Relaxed structures from a DFT study of these cases:
- an N dangling bond (backed by two Si) with added H near the interface of SiO2 on Si3N4
- an N dangling bond (backed by two Si) near the interface of SiO2 on Si3N4

They can include metastable forms and reference structures, such as a clean host or a free molecule. Learned potentials proposed many of the starting structures, and made any amorphous part.

A periodic cell (H10N81O75Si97, net moment 1 μB), relaxed in HSE06:
263
Lattice="11.3 0 0 0 11.3 0 0.0291 0.0511 25.4063" pbc="T T T"
O 6.305 10.147 0.143
Si 6.868 8.626 0.246
Si 3.218 9.729 0.31
O 10.498 10.587 0.326
O 9.014 5.897 0.361
N 1.794 6.474 0.354
N 10.72 7.87 0.439
Si 9.634 2.257 0.699
O 5.001 5.921 0.793
N 4.195 8.369 0.816
N 1.679 9.268 0.88
O 11.083 2.953 0.951
Si 1.154 2.031 1.064
Si 6.133 4.798 1.083
N 3.78 11.145 1.09
N 8.301 3.099 1.299
Si 3.483 3.837 1.332
Si 5.511 10.912 1.287
Si 10.011 6.615 1.412
N 6.271 1.039 1.625
O 2.557 2.549 1.682
N 5.093 3.516 1.727
N 9.267 0.875 1.829
N 6.628 7.965 1.831
Si 10.623 11.132 1.883
N 11.206 5.511 2.01
Si 1.526 6.137 1.975
Si 7.778 1.6 2.081
N 0.681 0.886 2.215
N 2.718 4.968 2.343
N 7.114 5.284 2.431
Si 5.034 8.419 2.377
Si 1.306 9.196 2.576
Si 5.521 2.159 2.726
Si 8.037 3.896 2.809
N 5.206 10.058 2.803
N 9.15 7.107 2.899
H 10.274 9.059 2.943
N 10.985 9.776 2.854
Si 3.758 11.023 2.885
Si 7.395 6.924 2.954
N 1.474 7.547 3.082
N 7.077 2.548 3.417
Si 10.981 4.618 3.462
H 3.62 6.894 3.47
N 2.386 10.185 3.511
N 4.309 1.268 3.634
N 0.876 3.424 3.742
N 9.491 3.847 3.745
N 4.404 7.487 3.689
Si 0.71 1.693 3.828
Si 2.38 4.239 3.851
H 9.734 1.884 4.103
N 10.466 1.281 4.444
Si 9.653 6.713 4.534
N 11.16 5.994 4.648
N 6.823 7.376 4.579
N 2.412 5.665 4.734
Si 1.341 6.917 4.726
N 1.962 1.14 4.9
N 3.429 3.523 4.997
Si 3.525 1.86 5.105
N 8.435 5.552 5.114
Si 1.895 10.716 5.096
H 7.419 2.453 5.208
Si 5.24 7.201 5.158
Si 9.028 4.018 5.462
N 0.326 10.413 5.666
Si 10.282 0.307 5.775
N 9.262 7.774 5.844
Si 7.782 6.846 5.921
N 8.064 2.705 5.965
Si 3.305 4.986 5.963
N 4.865 5.661 6.02
N 1.856 7.694 6.213
N 3.07 10.139 6.239
N 8.92 10.677 6.266
H 10.838 5 6.382
H 5.552 10.665 6.419
N 5.061 8.27 6.551
N 4.178 1.53 6.683
N 10.165 4.298 6.664
Si 3.353 8.518 6.796
Si 9.295 9.081 6.888
Si 4.281 11.127 6.969
N 10.73 0.849 7.313
N 2.277 5.166 7.373
Si 5.791 5.266 7.431
N 6.999 6.55 7.395
Si 0.357 10.639 7.37
Si 7.469 2.483 7.555
N 6.064 3.539 7.651
Si 1.829 6.789 7.741
N 7.69 9.155 7.728
Si 7.976 10.888 7.736
Si 6.323 8.13 7.846
N 6.796 0.863 7.916
N 10.764 9.283 7.937
N 1.633 0.209 8.134
Si 4.677 2.544 8.085
N 0.585 3.153 8.279
Si 10.251 3.784 8.254
N 3.166 7.686 8.323
Si 0.531 1.489 8.41
N 8.924 2.704 8.518
Si 1.955 4.063 8.633
N 4.217 10.842 8.695
N 4.904 5.537 8.848
N 3.269 3.092 8.879
N 0.584 6.956 8.941
Si 5.665 0.366 9.234
N 8.881 11.145 9.173
Si 0.252 8.615 9.287
Si 4.296 7.009 9.438
Si 2.596 10.973 9.425
N 5.615 8.139 9.458
Si 9.409 1.439 9.582
N 10.222 4.851 9.593
H 5.27 4.976 9.607
N 5.094 1.854 9.705
N 1.702 9.551 9.858
N 11.089 1.253 9.967
H 9.344 4.908 10.085
N 1.7 4.834 10.164
Si 0.239 5.747 10.2
N 6.469 10.633 10.29
Si 3.566 2.3 10.411
N 2.41 1.001 10.655
Si 8.062 11.141 10.662
Si 5.861 9.129 10.837
H 8.832 7.112 10.914
N 10.91 8.718 10.869
N 8.447 1.529 10.986
N 3.858 6.491 11.03
Si 0.662 0.856 11.365
Si 2.917 5.025 11.351
Si 1.175 9.224 11.46
N 3.666 3.48 11.708
Si 9.973 7.58 11.72
N 11.15 6.279 11.834
O 7.036 8.73 11.925
N 4.467 9.171 11.907
N 8.72 10.696 12.221
Si 3.757 7.637 12.311
N 0.976 10.687 12.265
N 2.034 8.02 12.388
Si 9.102 1.124 12.49
N 10.792 1.575 12.591
O 2.21 5.426 12.77
O 5.6 4.747 12.931
Si 1.14 6.636 12.928
Si 7.413 9.941 12.987
N 6.082 11.066 13.017
Si 4.53 3.537 13.248
N 9.665 8.123 13.322
Si 4.608 10.243 13.307
O 3.274 11.138 13.514
O 5.432 2.254 13.581
O 8.058 1.593 13.665
N 4.644 7.055 13.749
Si 1.712 10.747 13.793
Si 6.515 1.142 13.945
Si 5.996 5.966 13.92
O 7.436 6.761 13.925
Si 0.118 1.871 14.132
O 1.181 3.075 14.192
O 0.832 6.894 14.509
Si 8.418 7.956 14.511
O 0.932 0.562 14.624
O 3.596 3.726 14.603
N 7.576 9.446 14.628
O 1.576 9.43 14.677
N 4.856 9.544 14.887
O 10.253 2.15 15.194
Si 4.512 7.918 15.241
O 6.17 5.155 15.325
Si 2.243 3.286 15.412
O 6.392 0.528 15.456
Si 1.533 8.03 15.452
Si 6.289 10.192 15.621
O 3.049 7.62 15.834
O 9.133 7.752 15.937
O 2.425 1.877 16.245
O 5.631 7.402 16.323
O 1.531 4.364 16.446
Si 6.33 5.973 16.706
Si 10.246 1.985 16.793
O 10.511 5.797 16.829
O 0.824 8.253 16.876
O 8.758 1.547 17.165
Si 9.306 6.792 17.222
O 6.165 9.967 17.232
O 0.094 0.969 17.273
O 7.828 6.106 17.312
Si 1.699 0.9 17.374
Si 0.216 4.664 17.391
O 10.58 3.369 17.516
O 1.973 10.58 17.493
O 5.486 5.138 17.758
Si 1.222 9.255 18.099
O 4.698 2.799 18.386
Si 7.984 1.788 18.55
O 7.289 3.251 18.597
O 9.658 7.518 18.642
Si 5.845 10.772 18.611
O 6.848 0.699 18.705
O 2.278 1.576 18.729
Si 5.817 3.915 18.744
O 11.098 9.697 18.738
O 4.393 0.168 18.753
O 0.598 5.08 18.889
Si 3.84 1.646 19.132
O 2.099 8.4 19.19
Si 9.979 8.843 19.541
O 9.058 1.494 19.711
O 8.562 9.573 19.774
O 6.04 9.837 19.925
O 5.752 4.626 20.185
O 3.841 6.565 20.213
Si 0.742 4.964 20.49
Si 2.506 7.468 20.473
O 3.928 2.105 20.677
O 1.845 3.806 20.723
O 1.315 6.435 20.91
Si 7.371 9.84 20.854
O 10.6 8.739 21.05
Si 4.842 5.613 21.084
Si 8.972 0.984 21.243
O 10.658 4.539 21.278
Si 3.137 3.239 21.51
O 7.667 11.322 21.492
O 10.237 0.052 21.612
O 2.87 8.449 21.722
O 8.968 2.4 22.032
O 3.996 4.539 21.96
O 5.791 6.534 21.985
O 7.263 8.709 22.008
Si 10.834 9.947 22.137
O 1.111 10.252 22.368
Si 10.044 3.55 22.451
O 2.661 2.462 22.817
Si 6.809 7.403 22.878
O 11.287 2.688 22.997
Si 2.183 9.2 22.966
O 8.088 6.488 23.281
O 10.129 9.453 23.5
Si 1.407 2.944 23.681
O 9.325 4.331 23.678
O 1.454 4.622 23.752
O 1.272 8.142 23.799
O 3.674 6.546 24.016
O 3.213 9.823 24.064
Si 8.334 5.363 24.434
N 6.111 7.787 24.396
Si 2.538 5.506 24.589
H 9.542 1.831 24.731
O 1.499 1.894 24.911
O 6.926 4.764 25.022
Si 4.706 7.166 25.14
Si 9.958 9.267 25.091
O 3.351 4.239 25.191
Si 1.074 7.991 25.39
O 8.441 8.884 25.359

A periodic cell (H10N81O75Si97, charge -1), relaxed in HSE06:
263
Lattice="11.3 0 0 0 11.3 0 0.0291 0.0511 25.4063" pbc="T T T"
O 6.298 10.155 0.139
Si 6.863 8.635 0.242
Si 3.211 9.732 0.304
O 10.49 10.594 0.321
O 9.014 5.896 0.357
N 1.787 6.474 0.353
N 10.714 7.872 0.433
Si 9.626 2.263 0.696
O 4.999 5.928 0.788
N 4.189 8.374 0.809
O 11.075 2.96 0.945
N 1.672 9.271 0.873
Si 1.145 2.036 1.07
Si 6.128 4.803 1.082
N 3.772 11.151 1.082
N 8.296 3.108 1.298
Si 3.475 3.844 1.338
Si 5.502 10.919 1.283
Si 10.004 6.622 1.411
N 6.262 1.047 1.62
O 2.548 2.556 1.684
N 5.086 3.523 1.727
N 9.254 0.879 1.819
N 6.621 7.974 1.825
Si 10.613 11.139 1.881
N 11.198 5.519 2.01
Si 1.517 6.144 1.977
Si 7.769 1.609 2.078
N 0.668 0.893 2.215
N 2.709 4.975 2.344
N 7.109 5.293 2.426
Si 5.027 8.426 2.373
Si 1.298 9.204 2.572
Si 5.512 2.165 2.725
Si 8.031 3.905 2.811
N 10.975 9.78 2.844
N 5.197 10.066 2.796
N 9.142 7.123 2.889
H 10.265 9.064 2.939
Si 3.747 11.032 2.882
Si 7.387 6.934 2.953
N 1.466 7.556 3.079
N 7.069 2.556 3.411
Si 10.969 4.633 3.467
H 3.606 6.905 3.463
N 2.374 10.197 3.504
N 4.298 1.278 3.628
N 0.863 3.435 3.739
N 9.481 3.862 3.747
N 4.394 7.494 3.678
Si 0.694 1.703 3.83
Si 2.366 4.25 3.854
H 9.725 1.918 4.12
N 10.447 1.289 4.434
Si 9.643 6.737 4.531
N 11.147 6.014 4.642
N 6.806 7.394 4.568
N 2.397 5.678 4.731
Si 1.331 6.933 4.731
N 1.95 1.15 4.889
N 3.414 3.537 4.995
Si 3.51 1.873 5.103
N 8.421 5.578 5.096
Si 1.879 10.725 5.096
H 7.411 2.48 5.199
Si 5.225 7.216 5.156
Si 9.015 4.049 5.468
N 0.31 10.424 5.657
Si 10.265 0.321 5.773
N 9.249 7.8 5.833
Si 7.77 6.871 5.912
N 8.054 2.733 5.955
Si 3.287 5.003 5.969
N 4.85 5.675 6.009
N 1.841 7.709 6.212
N 3.058 10.149 6.227
N 8.903 10.697 6.264
H 10.804 5.059 6.403
H 5.535 10.685 6.386
N 5.047 8.286 6.539
N 4.161 1.545 6.671
N 10.14 4.347 6.676
Si 3.341 8.531 6.8
Si 9.279 9.104 6.89
Si 4.27 11.141 6.955
N 10.722 0.868 7.299
N 2.255 5.184 7.372
Si 5.78 5.282 7.422
N 6.987 6.567 7.378
Si 0.34 10.654 7.368
Si 7.456 2.499 7.546
N 6.05 3.556 7.631
N 7.676 9.174 7.717
Si 7.961 10.913 7.746
Si 1.81 6.807 7.751
Si 6.311 8.147 7.844
N 6.771 0.885 7.887
N 10.745 9.3 7.936
N 1.62 0.225 8.117
Si 4.66 2.565 8.075
N 0.568 3.171 8.271
Si 10.238 3.809 8.263
N 3.158 7.692 8.319
Si 0.516 1.505 8.408
N 8.915 2.723 8.494
Si 1.933 4.086 8.643
N 4.202 10.856 8.672
N 4.896 5.553 8.835
N 3.254 3.119 8.868
N 0.564 6.973 8.941
Si 5.647 0.38 9.217
N 8.846 11.189 9.178
Si 0.23 8.633 9.298
Si 4.294 7.023 9.442
N 5.604 8.159 9.437
Si 2.583 10.983 9.409
Si 9.391 1.472 9.585
N 10.214 4.857 9.61
H 5.249 4.981 9.592
N 5.077 1.872 9.679
N 1.698 9.561 9.839
N 11.077 1.261 9.957
H 9.314 4.993 10.047
N 1.678 4.854 10.174
Si 0.213 5.78 10.229
N 6.451 10.666 10.268
Si 3.552 2.31 10.396
N 2.4 1.014 10.625
Si 8.023 11.21 10.686
H 8.915 7.09 10.782
Si 5.907 9.139 10.831
N 10.916 8.734 10.88
N 8.431 1.615 10.974
N 3.863 6.475 11.028
Si 0.658 0.862 11.357
Si 2.906 5.022 11.364
Si 1.183 9.229 11.451
N 3.655 3.47 11.702
Si 9.903 7.633 11.744
O 7.141 8.684 11.776
N 11.125 6.329 11.855
N 4.531 9.121 11.899
N 8.794 10.784 12.156
Si 3.786 7.622 12.313
N 1.016 10.699 12.251
N 2.059 8.029 12.375
Si 9.116 1.17 12.466
N 10.826 1.612 12.574
O 2.193 5.432 12.776
Si 1.136 6.662 12.918
O 5.617 4.675 12.961
Si 7.843 9.629 12.971
N 6.252 10.923 13.003
Si 4.562 3.445 13.228
N 9.271 8.299 13.15
Si 4.746 10.204 13.277
O 3.38 11.099 13.44
O 5.448 2.136 13.48
O 8.091 1.623 13.655
Si 1.82 10.759 13.746
N 4.647 7.01 13.756
Si 6.574 1.036 13.872
Si 5.967 5.889 13.97
Si 0.163 1.873 14.114
O 7.417 6.633 14.059
O 1.163 3.128 14.251
O 0.814 6.953 14.491
Si 8.437 7.862 14.529
O 1.067 0.611 14.557
O 3.629 3.628 14.589
N 7.606 9.358 14.697
O 1.626 9.473 14.678
N 4.874 9.518 14.88
O 10.291 2.057 15.192
Si 4.528 7.906 15.236
O 6.433 0.505 15.423
Si 2.278 3.264 15.428
O 6.048 5.085 15.395
Si 1.556 8.061 15.431
Si 6.33 10.163 15.571
O 3.055 7.612 15.822
O 9.283 7.656 15.888
O 2.44 1.86 16.279
O 5.621 7.383 16.348
O 1.629 4.365 16.485
Si 6.323 5.96 16.721
Si 10.298 1.922 16.787
O 10.549 5.714 16.867
O 0.845 8.26 16.864
O 8.797 1.548 17.175
Si 9.351 6.738 17.199
O 6.177 9.969 17.206
O 0.121 0.874 17.27
O 7.853 6.09 17.261
Si 1.728 0.865 17.393
Si 0.29 4.614 17.406
O 10.706 3.284 17.514
O 2.026 10.551 17.538
O 5.533 5.179 17.86
Si 1.25 9.227 18.103
O 4.712 2.812 18.414
Si 8.009 1.779 18.548
O 7.313 3.241 18.616
O 9.678 7.479 18.629
Si 5.868 10.764 18.573
O 6.879 0.687 18.707
O 4.423 0.176 18.75
O 2.292 1.559 18.752
Si 5.846 3.911 18.782
O 11.127 9.662 18.756
O 0.64 5.043 18.913
Si 3.859 1.641 19.141
O 2.113 8.351 19.195
Si 9.993 8.803 19.528
O 9.081 1.488 19.716
O 8.579 9.541 19.762
O 6.054 9.827 19.898
O 3.852 6.519 20.232
O 5.779 4.572 20.251
Si 0.757 4.936 20.51
Si 2.521 7.432 20.481
O 3.941 2.084 20.695
O 1.849 3.774 20.763
Si 7.379 9.821 20.827
O 1.329 6.406 20.937
Si 4.854 5.577 21.111
O 10.594 8.704 21.052
Si 8.983 0.964 21.238
O 10.661 4.519 21.286
Si 3.15 3.211 21.533
O 7.681 11.297 21.48
O 10.248 11.332 21.606
O 2.886 8.422 21.725
O 8.973 2.374 22.044
O 3.999 4.514 21.994
O 5.791 6.515 22.006
O 7.261 8.696 21.992
Si 10.838 9.921 22.123
O 1.117 10.226 22.347
Si 10.042 3.531 22.456
O 2.67 2.437 22.842
Si 6.811 7.402 22.876
O 11.287 2.677 23.008
Si 2.188 9.182 22.957
O 8.092 6.491 23.285
O 10.136 9.447 23.497
Si 1.409 2.933 23.689
O 9.316 4.321 23.675
O 1.454 4.611 23.756
O 1.273 8.133 23.795
O 3.669 6.547 24.017
O 3.209 9.819 24.057
Si 8.332 5.36 24.433
N 6.109 7.794 24.391
Si 2.534 5.505 24.59
H 9.532 1.838 24.729
O 1.493 1.885 24.921
O 6.921 4.767 25.019
Si 4.704 7.171 25.135
Si 9.956 9.271 25.087
O 3.35 4.243 25.195
Si 1.069 7.991 25.386
O 8.436 8.894 25.351

A periodic cell (H10N81O75Si97, charge +1), relaxed in HSE06:
263
Lattice="11.3 0 0 0 11.3 0 0.0291 0.0511 25.4063" pbc="T T T"
O 6.309 10.139 0.145
Si 6.874 8.62 0.243
N 1.801 6.473 0.349
Si 3.217 9.725 0.304
O 10.502 10.583 0.324
O 9.006 5.892 0.374
N 10.723 7.868 0.444
Si 9.644 2.244 0.684
O 5 5.927 0.804
N 4.199 8.367 0.818
N 1.68 9.264 0.88
O 11.08 2.954 0.962
Si 1.153 2.032 1.063
Si 6.123 4.796 1.076
N 3.778 11.139 1.093
N 8.299 3.078 1.27
Si 3.482 3.833 1.329
Si 5.507 10.901 1.282
Si 10.019 6.61 1.404
N 6.263 1.03 1.618
O 2.552 2.551 1.692
N 5.092 3.512 1.73
N 9.273 0.87 1.842
N 6.636 7.965 1.841
Si 10.63 11.122 1.875
N 11.216 5.517 2.008
Si 1.538 6.139 1.966
Si 7.773 1.582 2.058
N 0.675 0.89 2.221
N 2.727 4.97 2.344
N 7.115 5.27 2.429
Si 5.036 8.413 2.373
Si 1.31 9.194 2.571
Si 5.521 2.152 2.72
Si 8.036 3.875 2.767
N 5.206 10.05 2.807
Si 7.405 6.907 2.934
N 9.155 7.079 2.92
H 10.278 9.054 2.93
N 10.988 9.773 2.859
Si 3.759 11.018 2.883
N 1.485 7.546 3.079
N 7.087 2.536 3.402
Si 10.986 4.628 3.45
H 3.663 6.851 3.459
N 2.385 10.185 3.513
N 4.31 1.264 3.635
N 0.874 3.434 3.749
N 9.478 3.876 3.721
N 4.427 7.468 3.691
Si 0.707 1.702 3.825
Si 2.384 4.241 3.846
H 9.688 1.678 3.945
N 10.465 1.31 4.465
Si 9.68 6.727 4.552
N 6.851 7.276 4.599
N 2.427 5.668 4.734
N 11.177 5.995 4.656
Si 1.36 6.922 4.716
N 1.954 1.146 4.903
N 3.426 3.521 4.999
Si 3.524 1.857 5.101
Si 1.892 10.72 5.091
H 7.399 2.421 5.199
N 8.515 5.538 5.243
Si 5.245 7.158 5.162
Si 9.039 3.937 5.422
N 0.327 10.413 5.672
Si 10.284 0.308 5.775
N 9.266 7.792 5.852
N 8.045 2.675 5.958
Si 3.301 4.977 5.965
N 4.866 5.647 6.038
Si 7.808 6.85 5.975
N 1.861 7.703 6.204
N 3.075 10.145 6.233
H 10.919 4.882 6.308
N 8.918 10.686 6.269
H 5.551 10.649 6.437
N 5.069 8.249 6.542
N 10.205 4.228 6.619
N 4.181 1.531 6.68
Si 3.353 8.527 6.781
Si 9.305 9.099 6.901
Si 4.279 11.132 6.974
N 10.733 0.861 7.307
N 2.268 5.174 7.369
N 6.999 6.551 7.425
Si 0.365 10.649 7.372
Si 5.789 5.263 7.454
Si 7.452 2.478 7.554
N 6.06 3.539 7.655
Si 1.825 6.803 7.733
N 7.692 9.159 7.73
Si 7.972 10.894 7.739
N 6.791 0.865 7.921
Si 6.328 8.134 7.868
N 10.763 9.3 7.943
N 1.636 0.225 8.134
Si 4.663 2.545 8.085
N 0.562 3.179 8.271
Si 10.231 3.802 8.261
N 3.174 7.695 8.311
Si 0.529 1.499 8.404
N 8.916 2.715 8.51
Si 1.952 4.086 8.64
N 4.212 10.847 8.697
N 3.251 3.094 8.873
N 4.893 5.54 8.859
N 0.587 6.971 8.929
Si 5.654 0.372 9.241
N 8.879 11.16 9.175
Si 0.253 8.627 9.293
Si 4.291 7.016 9.448
Si 2.595 10.984 9.43
N 5.609 8.147 9.462
Si 9.409 1.452 9.585
N 10.199 4.895 9.562
H 5.244 4.976 9.624
N 5.082 1.863 9.701
N 1.707 9.559 9.852
N 11.092 1.283 9.961
H 9.313 4.997 10.036
N 1.68 4.841 10.166
Si 0.228 5.776 10.2
N 6.466 10.64 10.282
Si 3.557 2.312 10.417
N 2.404 1.012 10.653
Si 8.049 11.157 10.668
Si 5.86 9.136 10.846
H 8.851 7.13 10.882
N 10.918 8.722 10.868
N 8.439 1.545 10.983
N 3.841 6.498 11.03
Si 0.662 0.871 11.372
Si 2.901 5.032 11.362
Si 1.175 9.23 11.463
N 3.654 3.489 11.705
Si 9.95 7.612 11.747
N 11.143 6.304 11.822
O 7.045 8.732 11.907
N 4.467 9.173 11.905
N 8.715 10.724 12.22
Si 3.752 7.642 12.319
N 0.981 10.699 12.258
N 2.031 8.028 12.385
Si 9.103 1.152 12.496
N 10.794 1.594 12.585
O 2.193 5.435 12.774
O 5.59 4.746 12.932
Si 1.124 6.651 12.933
Si 7.442 9.908 13.001
N 6.105 11.05 13.011
Si 4.528 3.534 13.253
N 9.598 8.175 13.289
Si 4.618 10.245 13.304
O 3.284 11.141 13.502
O 5.423 2.237 13.552
O 8.052 1.612 13.66
N 4.641 7.058 13.748
Si 1.721 10.756 13.792
Si 6.514 1.137 13.938
Si 5.995 5.962 13.926
O 7.423 6.762 13.926
Si 0.118 1.883 14.137
O 1.175 3.09 14.201
O 0.822 6.912 14.509
Si 8.442 7.944 14.498
O 0.938 0.573 14.61
O 3.594 3.72 14.601
N 7.555 9.424 14.644
O 1.583 9.439 14.67
N 4.858 9.544 14.885
O 10.242 2.137 15.188
Si 4.509 7.915 15.247
O 6.157 5.152 15.329
O 6.388 0.528 15.448
Si 2.241 3.29 15.423
Si 1.526 8.042 15.456
Si 6.288 10.193 15.636
O 3.043 7.627 15.829
O 9.144 7.756 15.934
O 2.422 1.876 16.245
O 5.627 7.401 16.325
O 1.538 4.37 16.455
Si 6.332 5.973 16.71
Si 10.241 1.982 16.793
O 10.519 5.802 16.832
O 0.819 8.268 16.877
O 8.754 1.544 17.168
Si 9.311 6.797 17.219
O 6.151 9.973 17.24
O 0.092 0.968 17.267
O 7.833 6.109 17.303
Si 1.696 0.904 17.381
Si 0.216 4.665 17.395
O 10.58 3.369 17.503
O 1.975 10.585 17.499
O 5.49 5.143 17.767
Si 1.22 9.263 18.105
O 4.696 2.802 18.386
Si 7.981 1.788 18.555
O 7.288 3.251 18.6
O 9.658 7.521 18.641
Si 5.837 10.776 18.623
O 6.846 0.699 18.711
O 2.273 1.586 18.733
Si 5.816 3.916 18.747
O 11.097 9.704 18.745
O 4.387 0.172 18.763
O 0.593 5.071 18.897
Si 3.837 1.652 19.136
O 2.097 8.399 19.19
Si 9.976 8.845 19.54
O 9.055 1.496 19.717
O 8.56 9.574 19.779
O 6.035 9.837 19.934
O 5.748 4.62 20.192
O 3.841 6.565 20.216
Si 0.738 4.963 20.497
Si 2.505 7.466 20.471
O 3.928 2.111 20.68
O 1.837 3.804 20.74
O 1.315 6.434 20.913
Si 7.369 9.841 20.857
Si 4.84 5.61 21.086
O 10.598 8.74 21.051
Si 8.966 0.985 21.247
O 10.654 4.542 21.291
Si 3.137 3.241 21.515
O 7.664 11.321 21.5
O 10.233 0.056 21.621
O 2.87 8.449 21.72
O 8.962 2.4 22.041
O 3.99 4.543 21.969
O 5.792 6.528 21.992
O 7.265 8.709 22.015
Si 10.831 9.949 22.132
O 1.107 10.255 22.375
Si 10.04 3.547 22.454
O 2.665 2.459 22.825
Si 6.813 7.399 22.873
O 11.281 2.682 23.004
Si 2.181 9.2 22.959
O 8.093 6.487 23.288
O 10.126 9.448 23.499
Si 1.405 2.937 23.676
O 9.328 4.32 23.696
O 1.451 4.615 23.76
O 1.272 8.142 23.797
O 3.679 6.544 24.015
O 3.214 9.818 24.065
Si 8.334 5.358 24.434
N 6.118 7.779 24.401
Si 2.542 5.5 24.579
H 9.568 1.792 24.726
O 1.496 1.892 24.916
O 6.923 4.764 25.025
Si 4.709 7.163 25.135
Si 9.961 9.262 25.084
O 3.36 4.239 25.192
Si 1.077 7.988 25.383
O 8.449 8.88 25.38
